Relaxed surfaces of Ni4Re2O11 (P321)

Miller indices refer to the conventional cell with roughly a = 5.0 Å, c = 9.7 Å. A slab's termination, or an adsorbate's site, needn't be the most stable one. Unless it was free, the lattice is the bulk crystal's, which may come from another functional.

A (0001) slab (8 Ni, 22 O and 4 Re atoms), relaxed in r2SCAN+rVV10+U:
34
Lattice="5.1062 0 0 -2.5531 4.4221 0 0 0 33.543" pbc="T T F"
O 0 2.948 7.283
Re 0 2.948 8.973
O 0.835 1.514 9.534
O -1.66 2.942 9.534
O 0.825 4.388 9.534
Ni 0 0 10.722
Ni 2.553 1.474 11.213
O -0.785 1.363 11.959
O 1.766 3.06 11.959
O -0.98 4.421 11.959
Ni 0 2.948 12.708
Ni 0 0 13.196
O 3.385 0.047 14.382
O 0.901 1.468 14.382
O 3.373 2.908 14.382
Re 2.553 1.474 14.955
O 2.553 1.474 16.652
O 0 2.948 16.891
Re 0 2.948 18.588
O 0.82 1.514 19.162
O -1.652 2.955 19.162
O 0.832 4.375 19.162
Ni 0 0 20.348
Ni 2.553 1.474 20.835
O 1.573 0.002 21.584
O 4.318 1.361 21.584
O 1.768 3.059 21.584
Ni 0 2.948 22.33
Ni 0 0 22.822
O 3.378 0.034 24.009
O 0.894 1.48 24.009
O 3.388 2.908 24.009
Re 2.553 1.474 24.57
O 2.553 1.474 26.26

A (0001) slab (12 Ni, 33 O and 6 Re atoms), relaxed in r2SCAN+rVV10+U with the first 19 atoms held:
51
Lattice="5.1062 0 0 -2.5531 4.4221 0 0 0 43.177" pbc="T T F"
O 2.553 1.474 16.649
O 0 2.948 16.894
Re 0 2.948 18.591
O 0.82 1.514 19.165
O -1.652 2.955 19.165
O 0.832 4.375 19.165
Ni 0 0 20.351
Ni 2.553 1.474 20.842
O 1.573 0 21.588
O -0.786 1.362 21.588
O 1.767 3.06 21.588
Ni 0 2.948 22.334
Ni 0 0 22.826
O 3.385 0.047 24.012
O 0.901 1.467 24.012
O 3.373 2.908 24.012
Re 2.553 1.474 24.586
O 2.553 1.474 26.283
O 0 2.948 26.528
O 0 2.948 7.279
Re 0 2.948 8.968
O 0.834 1.513 9.53
O -1.66 2.943 9.53
O 0.825 4.388 9.53
Ni 0 0 10.719
Ni 2.553 1.474 11.212
O -0.784 1.363 11.955
O 1.765 3.061 11.955
O -0.98 4.42 11.955
Ni 0 2.948 12.706
Ni 0 0 13.193
O 3.385 0.046 14.38
O 0.901 1.468 14.38
O 3.374 2.908 14.38
Re 2.553 1.474 14.952
Re 0 2.948 28.225
O 0.821 1.514 28.797
O -1.652 2.954 28.797
O 0.831 4.376 28.797
Ni 0 0 29.984
Ni 2.553 1.474 30.47
O 1.573 0.003 31.222
O 4.317 1.361 31.222
O 1.769 3.059 31.222
Ni 0 2.948 31.965
Ni 0 0 32.459
O 3.378 0.034 33.647
O 0.894 1.479 33.647
O 3.387 2.909 33.647
Re 2.553 1.474 34.208
O 2.553 1.474 35.898
